Relaxed point defects in SiMg2Te4 (I-4)

Each is one defect in a periodic cell, named by the atoms that it adds and removes. Nearby atoms may have rearranged, and its site needn't be the most stable one. Unless it was free, the lattice is the bulk crystal's, which may come from another functional.

One Te vacancy (Mg16Si8Te31, charge +2), relaxed in r2SCAN+rVV10:
55
Lattice="-12.2258 0 0 0 -12.2258 0 -6.1129 -6.1129 12.0561" pbc="T T T"
Si -12.205 -6.143 0.007
Si -6.112 -0.056 0.003
Si -6.041 -6.052 0.08
Mg -9.098 -3.188 0.157
Te -1.608 -7.406 1.468
Te -4.551 -11.05 1.563
Te -7.577 -7.325 1.64
Te -10.673 -4.976 1.641
Te -1.525 -1.262 1.577
Te -7.771 -1.148 1.573
Te -4.544 -4.786 1.666
Mg -6.084 -9.24 3.033
Mg -6.155 -2.932 3.023
Mg -12.191 -3.133 3.055
Mg -12.544 -8.759 3.465
Te -7.981 -10.711 4.445
Te -4.275 -7.652 4.434
Te -7.934 -4.548 4.428
Te -10.46 -13.715 4.467
Te -4.281 -13.694 4.472
Te -14.034 -10.775 4.507
Te -10.364 -7.556 4.522
Te -14.046 -4.602 4.499
Si -3.081 -15.272 6.045
Si -9.159 -15.247 6.019
Mg -6.143 -12.202 6.016
Si -3.081 -9.19 6.048
Mg -6.122 -6.116 5.954
Mg -12.204 -12.245 6.123
Si -9.163 -9.185 6.072
Mg -12.213 -6.049 6.117
Te -7.596 -14.041 7.601
Te -4.672 -10.368 7.61
Te -13.718 -7.973 7.601
Te -7.605 -7.898 7.593
Te -4.662 -4.301 7.563
Te -10.726 -4.195 7.63
Te -13.778 -14.043 7.661
Te -10.711 -10.405 7.652
Mg -9.271 -6.151 8.943
Mg -15.282 -6.088 8.897
Mg -15.354 -12.18 9.006
Mg -9.153 -12.245 9.035
Te -13.389 -16.91 10.371
Te -7.316 -16.873 10.401
Te -17.081 -13.829 10.497
Te -10.987 -13.739 10.531
Te -13.485 -10.714 10.526
Te -7.321 -10.708 10.477
Te -16.927 -7.751 10.489
Te -10.974 -7.715 10.498
Mg -14.659 -14.755 11.513
Si -6.457 -6.572 11.651
Mg -9.213 -15.383 12.018
Mg -9.179 -9.251 12.027

One Te vacancy (Mg16Si8Te31, charge -2), loosely relaxed in r2SCAN+rVV10:
55
Lattice="-12.2258 0 0 0 -12.2258 0 -6.1129 -6.1129 12.0561" pbc="T T T"
Si -6.238 -12.164 0.049
Mg -2.968 -9.231 0.042
Si -6.123 -6.142 0.042
Si -0.039 -6.133 0.008
Mg -2.969 -2.878 0.064
Mg -9.84 -9.633 0.477
Te -7.74 -7.401 1.495
Te -10.677 -4.859 1.539
Te -4.553 -4.783 1.534
Te -1.302 -1.077 1.504
Te -4.618 -10.995 1.615
Te -1.511 -7.386 1.642
Te -7.8 -1.247 1.568
Mg -11.794 -9.225 2.689
Mg -12.247 -3.036 2.938
Mg -6.179 -9.117 2.98
Mg -6.153 -3.03 2.978
Te -13.84 -10.566 4.287
Te -4.275 -13.722 4.385
Te -7.967 -10.687 4.447
Te -14.026 -4.59 4.433
Te -10.452 -13.769 4.467
Te -10.4 -7.574 4.539
Te -4.344 -7.619 4.454
Te -7.894 -4.593 4.498
Mg -6.114 -12.22 5.943
Si -15.205 -9.175 5.948
Mg -12.258 -12.18 5.962
Mg -12.218 -6.079 6.027
Si -3.053 -3.045 5.997
Si -9.158 -15.264 6.051
Si -9.193 -9.159 6.061
Mg -6.109 -6.142 6.091
Te -13.72 -14.014 7.55
Te -4.522 -10.521 7.493
Te -7.581 -14.004 7.581
Te -10.721 -10.459 7.614
Te -13.681 -7.911 7.563
Te -10.704 -4.301 7.621
Te -4.57 -4.301 7.595
Te -7.622 -7.97 7.658
Mg -15.256 -6.167 9.04
Mg -15.299 -12.301 9.094
Mg -9.177 -12.27 9.081
Mg -9.163 -6.108 9.09
Te -17.099 -7.764 10.289
Te -7.36 -16.82 10.473
Te -13.458 -10.727 10.465
Te -7.412 -10.675 10.514
Te -11.052 -7.58 10.542
Te -17.106 -13.818 10.553
Te -10.954 -13.825 10.553
Te -13.81 -16.722 10.745
Mg -15.336 -9.183 11.927
Si -17.879 -18.138 12.008

One Te vacancy (Mg16Si8Te31, charge +1, atomic moments summing to 0.5 μB), relaxed in r2SCAN+rVV10:
55
Lattice="-12.2258 0 0 0 -12.2258 0 -6.1129 -6.1129 12.0561" pbc="T T T"
Mg -9.168 -3.084 0.027
Mg -3.002 -3.084 -0.001
Si -6.096 -0.059 0.004
Si -6.06 -6.039 0.066
Te -1.576 -7.377 1.477
Te -4.555 -11.037 1.569
Te -7.611 -7.329 1.601
Te -10.651 -4.921 1.6
Te -4.545 -4.78 1.634
Te -1.528 -1.285 1.598
Te -7.765 -1.161 1.558
Mg -6.113 -9.232 3.006
Mg -12.249 -3.132 3.026
Mg -6.163 -2.956 3.006
Mg -12.492 -8.813 3.398
Te -8.004 -10.707 4.426
Te -4.3 -7.655 4.418
Te -7.904 -4.578 4.449
Te -10.464 -13.77 4.455
Te -4.307 -13.727 4.491
Te -14.041 -10.775 4.468
Te -10.38 -7.547 4.516
Te -14.062 -4.623 4.522
Si -9.158 -15.278 6.023
Mg -6.172 -12.215 5.995
Si -3.079 -9.191 6.019
Mg -6.109 -6.129 6.006
Si -3.098 -15.298 6.071
Mg -12.209 -12.266 6.075
Si -9.176 -9.179 6.063
Mg -12.227 -6.061 6.128
Te -7.604 -14.045 7.59
Te -10.729 -10.427 7.622
Te -4.673 -10.383 7.566
Te -13.731 -7.982 7.587
Te -7.623 -7.918 7.605
Te -4.644 -4.332 7.621
Te -10.703 -4.246 7.639
Te -13.774 -14.04 7.653
Mg -9.181 -12.27 9.023
Mg -15.345 -12.16 8.987
Mg -15.337 -6.195 8.998
Mg -9.205 -6.135 9.045
Te -13.398 -16.95 10.354
Te -7.348 -16.86 10.476
Te -17.074 -13.81 10.461
Te -11.003 -13.752 10.546
Te -13.486 -10.696 10.505
Te -7.353 -10.736 10.464
Te -17.093 -7.767 10.455
Te -10.967 -7.73 10.505
Mg -14.629 -14.739 11.426
Mg -9.17 -15.374 12.02
Si -18.29 -12.238 12.047
Si -6.11 -6.227 12.017

One Mg vacancy (Mg15Si8Te32, charge -2), relaxed in r2SCAN+rVV10:
55
Lattice="-12.2258 0 0 0 -12.2258 0 -6.1129 -6.1129 12.0561" pbc="T T T"
Si -12.227 -12.223 0.017
Si -6.115 -12.216 0.002
Mg -3.06 -9.163 0.03
Si -0.005 -6.11 0.001
Mg -9.172 -3.061 0.032
Te -7.651 -7.388 1.542
Te -4.568 -4.851 1.547
Te -10.681 -10.953 1.568
Te -4.536 -11.005 1.592
Te -1.516 -7.389 1.584
Te -10.701 -4.857 1.587
Te -1.532 -1.284 1.566
Te -7.673 -1.228 1.584
Mg -6.088 -9.177 3.022
Mg -6.124 -3.054 3.024
Mg -12.264 -9.227 3.125
Mg -12.174 -3.008 3.124
Te -4.334 -7.582 4.445
Te -7.901 -4.628 4.447
Te -4.323 -13.768 4.489
Te -10.42 -13.681 4.52
Te -14.049 -10.758 4.513
Te -7.914 -10.665 4.486
Te -10.411 -7.628 4.467
Te -14.049 -4.586 4.466
Mg -6.121 -12.224 6.026
Si -3.06 -9.187 5.951
Mg -12.229 -6.111 6.014
Mg -6.12 -6.112 6.017
Si -9.178 -3.027 5.951
Si -15.27 -15.283 6.102
Si -9.189 -9.16 6.105
Te -13.687 -14.068 7.545
Te -10.771 -10.398 7.526
Te -7.626 -14.047 7.583
Te -4.599 -10.412 7.576
Te -13.759 -7.918 7.56
Te -7.572 -7.896 7.607
Te -10.687 -4.316 7.558
Te -4.65 -4.336 7.598
Mg -15.231 -12.277 8.913
Mg -9.22 -12.173 8.909
Mg -15.271 -6.096 9.009
Mg -9.175 -6.128 9.013
Te -13.457 -16.773 10.458
Te -7.388 -16.802 10.502
Te -17.079 -13.73 10.465
Te -10.947 -13.744 10.478
Te -13.514 -10.695 10.478
Te -7.387 -10.709 10.467
Te -11.002 -7.659 10.467
Te -17.067 -7.638 10.502
Mg -15.292 -15.28 12.01
Si -12.23 -12.223 12.036
Mg -9.169 -9.166 12.016

One Si vacancy (Mg16Si7Te32, charge -4), relaxed in r2SCAN+rVV10:
55
Lattice="-12.2258 0 0 0 -12.2258 0 -6.1129 -6.1129 12.0561" pbc="T T T"
Si -12.228 -6.108 0.008
Mg -9.252 -9.279 0.105
Mg -2.982 -2.944 0.11
Te -7.672 -7.366 1.534
Te -4.546 -4.869 1.546
Te -7.665 -1.257 1.543
Te -10.637 -10.967 1.59
Te -4.564 -10.977 1.566
Te -1.541 -7.373 1.566
Te -10.68 -4.848 1.564
Te -1.588 -1.256 1.587
Mg -12.058 -9.184 2.888
Mg -12.39 -3.033 2.885
Mg -6.136 -9.182 2.97
Mg -6.087 -3.042 2.96
Te -10.428 -13.781 4.346
Te -14.031 -10.649 4.352
Te -4.342 -13.744 4.493
Te -7.896 -10.699 4.5
Te -10.402 -7.59 4.503
Te -4.387 -7.621 4.505
Te -14.051 -4.626 4.502
Te -7.843 -4.592 4.498
Mg -12.229 -12.223 5.861
Mg -6.122 -12.232 6.043
Si -15.266 -9.181 6.003
Mg -12.229 -6.114 6.024
Si -9.191 -3.039 5.994
Si -3.075 -15.29 6.055
Si -9.151 -9.152 6.062
Mg -6.117 -6.114 6.194
Te -10.739 -4.304 7.55
Te -13.718 -13.964 7.552
Te -7.631 -14.04 7.577
Te -10.714 -10.502 7.55
Te -4.583 -10.446 7.564
Te -13.688 -7.948 7.556
Te -7.655 -7.935 7.71
Te -4.552 -4.308 7.694
Mg -9.153 -12.259 9.073
Mg -15.282 -12.207 9.073
Mg -15.283 -6.26 9.144
Mg -9.139 -5.97 9.156
Te -17.109 -7.626 10.447
Te -13.476 -16.788 10.479
Te -7.332 -16.838 10.497
Te -17.088 -13.761 10.49
Te -10.942 -13.784 10.54
Te -13.501 -10.662 10.526
Te -7.381 -10.681 10.497
Te -10.982 -7.652 10.476
Mg -9.022 -15.401 11.944
Mg -15.431 -9.059 11.922
Si -12.226 -6.108 12.045
Si -12.224 -12.222 12.055

One Si vacancy (Mg16Si7Te32, charge -3, atomic moments summing to 0.6 μB), relaxed in r2SCAN+rVV10:
55
Lattice="-12.2258 0 0 0 -12.2258 0 -6.1129 -6.1129 12.0561" pbc="T T T"
Si -6.121 -12.225 0.002
Si -0.006 -6.11 0.013
Mg -9.263 -9.317 0.082
Mg -2.967 -2.903 0.065
Te -7.68 -7.364 1.512
Te -4.523 -4.862 1.522
Te -10.607 -11.044 1.649
Te -4.596 -10.959 1.581
Te -1.539 -7.385 1.569
Te -10.686 -4.839 1.563
Te -7.647 -1.281 1.561
Te -1.606 -1.135 1.591
Mg -12.101 -9.227 2.89
Mg -12.331 -2.959 2.858
Mg -6.152 -9.154 2.987
Mg -6.084 -3.079 2.971
Te -10.394 -13.76 4.369
Te -14.048 -10.667 4.376
Te -14.035 -4.568 4.44
Te -4.351 -13.75 4.489
Te -7.897 -10.703 4.503
Te -10.409 -7.619 4.464
Te -4.366 -7.613 4.491
Te -7.858 -4.609 4.498
Mg -12.222 -12.222 5.885
Si -3.065 -15.288 6.042
Si -3.048 -9.176 6.008
Mg -12.23 -6.103 5.963
Si -9.186 -3.052 6.003
Mg -6.118 -12.232 6.066
Si -9.161 -9.154 6.052
Mg -6.109 -6.122 6.168
Te -13.673 -7.935 7.523
Te -10.76 -4.299 7.538
Te -7.623 -14.07 7.606
Te -13.722 -13.976 7.552
Te -10.714 -10.486 7.557
Te -4.594 -10.42 7.589
Te -7.661 -7.925 7.692
Te -4.527 -4.334 7.675
Mg -15.298 -12.228 9.066
Mg -9.142 -12.239 9.066
Mg -15.254 -6.275 9.121
Mg -9.169 -5.972 9.111
Te -13.475 -16.796 10.483
Te -17.108 -13.787 10.502
Te -10.95 -13.773 10.508
Te -13.501 -10.676 10.501
Te -7.357 -10.662 10.499
Te -17.074 -7.568 10.527
Te -10.985 -7.641 10.478
Te -7.389 -16.954 10.638
Mg -15.384 -9.075 11.938
Mg -9.091 -15.377 11.974
Si -12.22 -12.218 12.038

One interstitial Te atom (Mg16Si8Te33, charge -2), loosely relaxed in r2SCAN+rVV10:
57
Lattice="-12.2258 0 0 0 -12.2258 0 -6.1129 -6.1129 12.0561" pbc="T T T"
Mg -9.228 -3.045 0.018
Si -12.254 -12.136 0.061
Mg -3.197 -9.122 0.112
Si -6.105 -6.095 0.465
Te -8.265 -7.639 1.107
Te -4.125 -4.133 1.303
Te -10.647 -10.872 1.506
Te -10.766 -4.864 1.539
Te -7.694 -1.191 1.507
Te -1.635 -1.203 1.489
Te -4.734 -10.985 1.569
Te -1.578 -7.29 1.55
Mg -6.691 -9.237 2.619
Te -5.13 -6.927 2.853
Mg -12.482 -3.161 2.909
Mg -5.887 -2.849 2.891
Mg -12.123 -9.018 2.965
Te -10.531 -13.827 4.273
Te -7.77 -4.492 4.263
Te -13.735 -10.759 4.474
Te -4.278 -13.57 4.625
Te -8.071 -10.774 4.581
Te -10.395 -7.535 4.558
Te -14.157 -4.669 4.558
Te -4.738 -8.737 5.119
Mg -6.039 -6.237 5.669
Si -9.089 -2.996 5.822
Si -3.111 -15.262 6.098
Mg -12.088 -12.354 6.073
Si -9.238 -9.164 6.123
Mg -12.208 -6.014 6.092
Mg -5.986 -11.929 6.204
Si -14.896 -9.448 6.293
Te -7.612 -13.965 7.453
Te -4.7 -4.451 7.496
Te -10.599 -4.172 7.477
Te -7.637 -7.854 7.595
Te -13.682 -14.135 7.656
Te -10.726 -10.497 7.699
Te -13.524 -7.91 7.698
Te -4.149 -10.611 7.979
Mg -15.326 -6.225 8.93
Mg -9.135 -5.965 8.965
Mg -9.185 -12.348 9.124
Mg -14.987 -12.493 9.52
Te -17.303 -13.82 10.248
Te -13.452 -16.881 10.251
Te -7.243 -10.731 10.28
Te -10.97 -7.54 10.283
Te -17.147 -7.592 10.526
Te -7.454 -16.711 10.578
Te -11.046 -13.679 10.661
Te -13.422 -10.659 10.75
Mg -15.526 -15.545 11.567
Mg -8.879 -8.856 11.564
Si -12.256 -6.13 11.949
Si -6.124 -12.26 11.973

One interstitial Te atom (Mg16Si8Te33, charge -1, atomic moments summing to 0.5 μB), relaxed in r2SCAN+rVV10:
57
Lattice="-12.2258 0 0 0 -12.2258 0 -6.1129 -6.1129 12.0561" pbc="T T T"
Si -0.04 -12.188 0.004
Mg -3.117 -9.13 0.016
Si -6.14 -6.117 0.104
Te -8.072 -7.458 1.317
Te -4.471 -4.383 1.363
Te -1.562 -7.275 1.51
Te -10.697 -4.824 1.49
Te -7.719 -1.186 1.494
Te -1.624 -1.238 1.503
Te -10.715 -10.938 1.557
Te -4.652 -10.943 1.561
Mg -6.383 -9.061 2.697
Mg -12.291 -3.048 2.924
Mg -12.204 -9.056 2.971
Mg -6.087 -2.884 2.994
Te -4.649 -6.822 3.305
Te -10.434 -13.735 4.343
Te -7.913 -4.535 4.328
Te -4.304 -13.61 4.512
Te -13.838 -10.763 4.483
Te -8.005 -10.673 4.48
Te -10.453 -7.55 4.493
Te -14.037 -4.577 4.451
Te -4.901 -8.761 5.302
Mg -6.089 -6.132 5.755
Si -9.148 -3.019 5.912
Si -3.077 -15.256 6
Mg -12.23 -6.037 6.041
Mg -12.112 -12.305 6.055
Mg -6.073 -12.064 6.112
Si -9.232 -9.135 6.051
Si -14.972 -9.471 6.318
Te -7.598 -14.028 7.5
Te -4.633 -4.399 7.463
Te -10.668 -4.228 7.524
Te -13.668 -14.142 7.573
Te -10.715 -10.447 7.639
Te -7.678 -7.841 7.572
Te -13.588 -7.897 7.683
Te -4.32 -10.682 7.924
Mg -9.172 -12.31 9.024
Mg -15.327 -6.159 8.972
Mg -9.193 -6.03 9.001
Mg -15.058 -12.515 9.32
Te -7.292 -10.731 10.327
Te -13.481 -16.826 10.356
Te -17.214 -13.871 10.365
Te -10.991 -7.596 10.397
Te -7.422 -16.757 10.5
Te -10.998 -13.77 10.483
Te -13.43 -10.677 10.491
Te -17.145 -7.625 10.466
Mg -8.989 -9.029 11.76
Mg -15.42 -15.443 11.852
Si -6.082 -12.24 11.971
Mg -15.277 -9.163 11.965
Si -12.247 -6.097 11.997

One interstitial Mg atom (Mg17Si8Te32, charge +2), loosely relaxed in r2SCAN+rVV10:
57
Lattice="-12.2258 0 0 0 -12.2258 0 -6.1129 -6.1129 12.0561" pbc="T T T"
Te -1.424 -7.571 1.389
Te -4.656 -4.557 1.38
Te -10.614 -10.952 1.547
Te -4.543 -10.987 1.54
Te -7.688 -1.188 1.539
Te -1.538 -1.153 1.541
Te -7.628 -7.264 1.575
Te -10.67 -4.864 1.576
Mg -6.174 -9.221 2.9
Mg -12.145 -2.93 2.906
Mg -3.053 -6.075 2.992
Mg -12.107 -9.215 3.099
Mg -6.204 -2.928 3.092
Te -10.404 -13.658 4.446
Te -4.246 -13.717 4.418
Te -7.929 -10.703 4.443
Te -14.076 -10.645 4.426
Te -10.359 -7.576 4.465
Te -7.972 -4.547 4.461
Te -4.551 -7.677 4.621
Te -13.777 -4.468 4.625
Si -9.177 -15.197 6.035
Mg -12.242 -12.184 6.001
Mg -6.08 -12.19 5.994
Si -9.146 -9.159 6.032
Si -3.086 -15.215 6.08
Si -15.24 -9.154 6.085
Mg -12.06 -6.158 6.179
Mg -6.266 -5.982 6.165
Te -13.715 -14.003 7.602
Te -7.579 -13.99 7.577
Te -10.735 -10.379 7.572
Te -4.605 -10.381 7.598
Te -13.718 -7.898 7.635
Te -7.623 -7.937 7.649
Te -4.596 -4.262 7.623
Te -10.686 -4.208 7.648
Mg -15.269 -12.185 9.015
Mg -9.154 -12.178 8.972
Mg -9.144 -6.063 9.022
Mg -15.265 -6.071 9.073
Te -7.297 -16.758 10.412
Te -10.974 -13.706 10.435
Te -13.471 -10.626 10.443
Te -7.351 -10.637 10.436
Te -11.016 -7.574 10.404
Te -13.468 -16.717 10.476
Te -17.078 -13.716 10.457
Te -17.084 -7.627 10.474
Mg -9.243 -15.382 11.887
Mg -9.076 -8.96 11.883
Si -18.296 -18.277 12.031
Si -12.247 -18.297 12.026
Si -12.25 -12.201 11.979
Si -18.295 -12.136 11.986
Mg -15.278 -9.141 12.042
Mg -15.266 -15.207 12.052

One interstitial Mg atom (Mg17Si8Te32, charge +1, atomic moments summing to 0.4 μB), loosely relaxed in r2SCAN+rVV10:
57
Lattice="-12.2258 0 0 0 -12.2258 0 -6.1129 -6.1129 12.0561" pbc="T T T"
Te -1.45 -7.587 1.401
Te -4.638 -4.518 1.406
Te -4.54 -10.979 1.543
Te -10.616 -10.934 1.546
Te -7.703 -1.198 1.531
Te -1.546 -1.172 1.541
Te -7.676 -7.304 1.568
Te -10.654 -4.852 1.568
Mg -6.187 -9.214 2.884
Mg -12.137 -2.937 2.897
Mg -3.049 -6.056 2.99
Mg -12.121 -9.209 3.094
Mg -6.192 -2.911 3.091
Te -4.268 -13.682 4.438
Te -14.064 -10.655 4.435
Te -10.413 -13.655 4.454
Te -7.908 -10.706 4.452
Te -10.374 -7.575 4.466
Te -7.958 -4.539 4.459
Te -4.567 -7.665 4.595
Te -13.759 -4.473 4.615
Si -9.178 -15.2 6.039
Mg -12.246 -12.187 6.02
Mg -6.077 -12.184 6.026
Si -9.146 -9.16 6.027
Si -3.092 -15.209 6.078
Si -15.24 -9.145 6.076
Mg -12.065 -6.165 6.18
Mg -6.257 -5.984 6.156
Te -13.715 -14.001 7.613
Te -7.582 -13.994 7.588
Te -10.728 -10.384 7.574
Te -4.592 -10.372 7.607
Te -13.712 -7.902 7.641
Te -7.621 -7.931 7.641
Te -4.602 -4.276 7.625
Te -10.685 -4.225 7.648
Mg -15.255 -12.177 9.024
Mg -9.147 -12.177 8.983
Mg -9.138 -6.065 9.023
Mg -15.26 -6.071 9.064
Te -7.307 -16.761 10.424
Te -17.081 -13.71 10.436
Te -10.961 -13.721 10.396
Te -7.353 -10.621 10.431
Te -11.01 -7.571 10.401
Te -13.471 -16.721 10.471
Te -13.46 -10.634 10.453
Te -17.077 -7.624 10.461
Mg -9.253 -15.373 11.886
Mg -9.082 -8.969 11.892
Si -18.293 -18.286 12.038
Si -12.247 -18.301 12.03
Mg -15.279 -15.21 12.033
Si -12.234 -12.228 11.998
Si -18.301 -12.139 11.987
Mg -15.273 -9.152 12.024

One interstitial Si atom (Mg16Si9Te32, charge +4), relaxed in r2SCAN+rVV10:
57
Lattice="-12.2258 0 0 0 -12.2258 0 -6.1129 -6.1129 12.0561" pbc="T T T"
Te -10.622 -10.959 1.549
Te -1.531 -7.528 1.508
Te -4.595 -4.698 1.49
Te -7.718 -1.273 1.536
Te -4.573 -11.078 1.597
Te -7.668 -7.319 1.592
Te -10.651 -4.911 1.6
Te -1.538 -1.149 1.593
Mg -12.118 -2.946 2.849
Mg -6.2 -9.272 2.866
Si -3.063 -6.118 3.004
Mg -12.102 -9.293 3.172
Mg -6.248 -2.947 3.161
Te -4.268 -13.735 4.415
Te -14.076 -10.729 4.441
Te -10.326 -7.641 4.432
Te -8.035 -4.585 4.433
Te -10.454 -13.696 4.471
Te -7.891 -10.742 4.469
Te -4.445 -7.634 4.549
Te -13.88 -4.596 4.526
Si -9.21 -15.237 6.036
Mg -6.088 -12.222 6.041
Si -9.137 -9.209 6.036
Si -3.212 -15.262 6.089
Mg -12.251 -12.248 6.06
Si -15.115 -9.202 6.119
Mg -12.01 -6.268 6.148
Mg -6.338 -5.965 6.144
Te -13.762 -14.133 7.584
Te -7.593 -14.06 7.585
Te -10.733 -10.408 7.583
Te -4.583 -10.34 7.583
Te -7.602 -7.963 7.625
Te -10.739 -4.267 7.618
Te -4.653 -4.333 7.645
Te -13.664 -7.914 7.677
Mg -15.286 -12.239 9.025
Mg -9.164 -12.233 8.956
Mg -9.167 -6.108 9.032
Mg -15.281 -6.118 9.106
Te -10.959 -13.804 10.431
Te -7.397 -10.638 10.433
Te -13.467 -16.768 10.487
Te -7.327 -16.777 10.46
Te -17.172 -13.729 10.502
Te -13.409 -10.709 10.477
Te -17.12 -7.667 10.486
Te -11.016 -7.65 10.465
Mg -9.322 -15.497 11.932
Mg -9.028 -8.947 11.933
Mg -15.29 -15.251 12.027
Si -12.261 -12.364 11.981
Si -6.085 -12.066 11.992
Mg -15.283 -9.198 12.011
Si -18.302 -18.305 12.051
Si -12.274 -6.13 12.051

One interstitial Si atom (Mg16Si9Te32, charge +3, atomic moments summing to 0.6 μB), relaxed in r2SCAN+rVV10:
57
Lattice="-12.2258 0 0 0 -12.2258 0 -6.1129 -6.1129 12.0561" pbc="T T T"
Te -1.448 -7.596 1.378
Te -4.624 -4.661 1.45
Te -7.707 -1.268 1.55
Te -4.565 -11.061 1.586
Te -10.619 -10.975 1.552
Te -7.657 -7.314 1.592
Te -10.668 -4.923 1.579
Te -1.538 -1.165 1.576
Mg -6.2 -9.27 2.892
Mg -12.134 -2.968 2.874
Si -3.049 -6.164 3.009
Mg -12.123 -9.275 3.126
Mg -6.223 -2.966 3.144
Te -4.267 -13.733 4.432
Te -14.096 -10.695 4.44
Te -10.353 -7.637 4.443
Te -10.448 -13.699 4.465
Te -7.915 -10.747 4.471
Te -8.02 -4.582 4.451
Te -4.558 -7.686 4.635
Te -13.849 -4.527 4.591
Si -9.207 -15.235 6.042
Mg -12.263 -12.229 6.036
Mg -6.092 -12.225 6.039
Si -9.156 -9.207 6.039
Si -3.158 -15.244 6.101
Si -15.198 -9.189 6.113
Mg -12.049 -6.233 6.151
Mg -6.332 -5.972 6.181
Te -13.738 -14.086 7.607
Te -7.594 -14.055 7.591
Te -10.744 -10.415 7.586
Te -4.598 -10.384 7.613
Te -7.626 -7.973 7.642
Te -10.725 -4.266 7.634
Te -4.629 -4.312 7.649
Te -13.698 -7.921 7.66
Mg -15.255 -12.213 9.028
Mg -9.168 -12.232 8.967
Mg -9.167 -6.11 9.035
Mg -15.279 -6.115 9.096
Te -7.318 -16.794 10.439
Te -10.976 -13.785 10.434
Te -7.379 -10.66 10.424
Te -13.468 -16.775 10.494
Te -17.098 -13.743 10.453
Te -13.42 -10.679 10.479
Te -17.108 -7.673 10.482
Te -11.012 -7.643 10.457
Mg -9.301 -15.482 11.907
Mg -9.041 -8.983 11.926
Si -18.298 -18.313 12.045
Mg -15.278 -15.252 12.039
Si -12.251 -12.314 11.993
Si -6.068 -12.133 11.959
Mg -15.286 -9.197 12.03
Si -12.266 -6.131 12.054

Te in place of one Mg atom (Mg15Si8Te33, charge +2), relaxed in r2SCAN+rVV10:
56
Lattice="-12.2258 0 0 0 -12.2258 0 -6.1129 -6.1129 12.0561" pbc="T T T"
Te -10.515 -11.129 1.478
Te -7.633 -7.335 1.546
Te -4.578 -11.018 1.569
Te -1.665 -7.27 1.571
Te -10.677 -4.879 1.597
Te -4.505 -4.895 1.56
Te -7.687 -1.263 1.563
Te -1.541 -1.239 1.585
Te -12.183 -9.201 3.022
Mg -6.103 -9.166 2.984
Mg -12.222 -3.051 3.037
Mg -6.103 -3.085 3.024
Te -7.95 -10.675 4.423
Te -10.398 -13.749 4.472
Te -4.344 -13.715 4.499
Te -14.28 -10.914 4.51
Te -4.303 -7.629 4.452
Te -10.234 -7.371 4.452
Te -14.074 -4.56 4.463
Te -7.921 -4.63 4.502
Mg -6.183 -12.205 6.049
Si -9.122 -9.123 6.024
Mg -12.287 -6.054 6.049
Si -15.29 -15.255 6.068
Si -9.183 -15.292 6.067
Mg -12.208 -12.268 6.053
Si -3.126 -9.176 6.058
Mg -6.063 -6.104 6.06
Te -10.738 -10.35 7.531
Te -7.619 -14.058 7.624
Te -13.731 -14.037 7.641
Te -4.653 -10.412 7.642
Te -13.71 -7.978 7.562
Te -7.591 -7.91 7.62
Te -10.734 -4.309 7.626
Te -4.603 -4.282 7.631
Mg -9.19 -12.2 8.973
Mg -15.272 -6.146 8.999
Mg -15.294 -12.224 9.067
Mg -9.171 -6.113 9.06
Te -13.483 -16.808 10.456
Te -7.326 -16.786 10.489
Te -17.143 -13.775 10.508
Te -10.964 -13.761 10.456
Te -13.442 -10.677 10.46
Te -7.404 -10.674 10.499
Te -17.087 -7.705 10.466
Te -11.008 -7.658 10.474
Mg -9.233 -15.362 12.007
Mg -15.214 -15.212 11.988
Si -18.323 -12.171 12.045
Si -12.197 -12.224 12.028
Mg -15.263 -9.218 12.042
Si -6.136 -6.18 12.012
Si -12.249 -6.116 12.042
Mg -9.191 -9.122 12.054

Te in place of one Mg atom (Mg15Si8Te33, charge +1, atomic moments summing to 0.6 μB), relaxed in r2SCAN+rVV10:
56
Lattice="-12.2258 0 0 0 -12.2258 0 -6.1129 -6.1129 12.0561" pbc="T T T"
Mg -3.035 -9.153 0
Si -0.032 -6.082 0.008
Te -10.478 -11.197 1.368
Te -4.55 -10.978 1.549
Te -7.656 -7.343 1.539
Te -1.531 -7.342 1.613
Te -10.68 -4.856 1.565
Te -4.51 -4.921 1.551
Te -7.61 -1.29 1.56
Te -1.557 -1.228 1.557
Mg -6.103 -9.16 2.974
Mg -6.088 -3.129 3.007
Mg -12.229 -3.042 3.004
Te -11.891 -9.601 3.407
Te -7.944 -10.659 4.439
Te -14.092 -4.543 4.44
Te -10.43 -13.723 4.462
Te -4.389 -13.735 4.492
Te -4.329 -7.606 4.459
Te -10.27 -7.402 4.469
Te -7.945 -4.607 4.479
Te -14.359 -10.91 4.57
Si -9.205 -15.273 6.043
Mg -12.242 -12.207 6.028
Si -9.105 -9.086 6.042
Mg -12.315 -6.059 6.013
Mg -6.092 -6.074 6.05
Si -3.073 -15.241 6.057
Mg -6.186 -12.202 6.057
Si -3.169 -9.155 6.078
Te -10.731 -10.332 7.53
Te -13.728 -14.032 7.629
Te -7.653 -14.045 7.619
Te -13.737 -7.951 7.562
Te -7.572 -7.886 7.641
Te -10.759 -4.307 7.589
Te -4.605 -4.274 7.626
Te -4.679 -10.401 7.668
Mg -9.213 -12.185 8.992
Mg -15.278 -6.122 9.015
Mg -9.182 -6.087 9.035
Mg -15.294 -12.221 9.05
Te -17.085 -7.714 10.438
Te -13.472 -16.797 10.458
Te -7.345 -16.773 10.462
Te -10.964 -13.772 10.461
Te -17.147 -13.747 10.482
Te -13.447 -10.678 10.456
Te -7.41 -10.668 10.484
Te -10.991 -7.643 10.46
Si -12.218 -18.328 12.04
Mg -15.254 -15.211 11.968
Si -12.209 -12.233 12.024
Mg -15.255 -9.193 12.042
Mg -9.198 -9.145 12.046
Si -6.15 -6.174 11.969
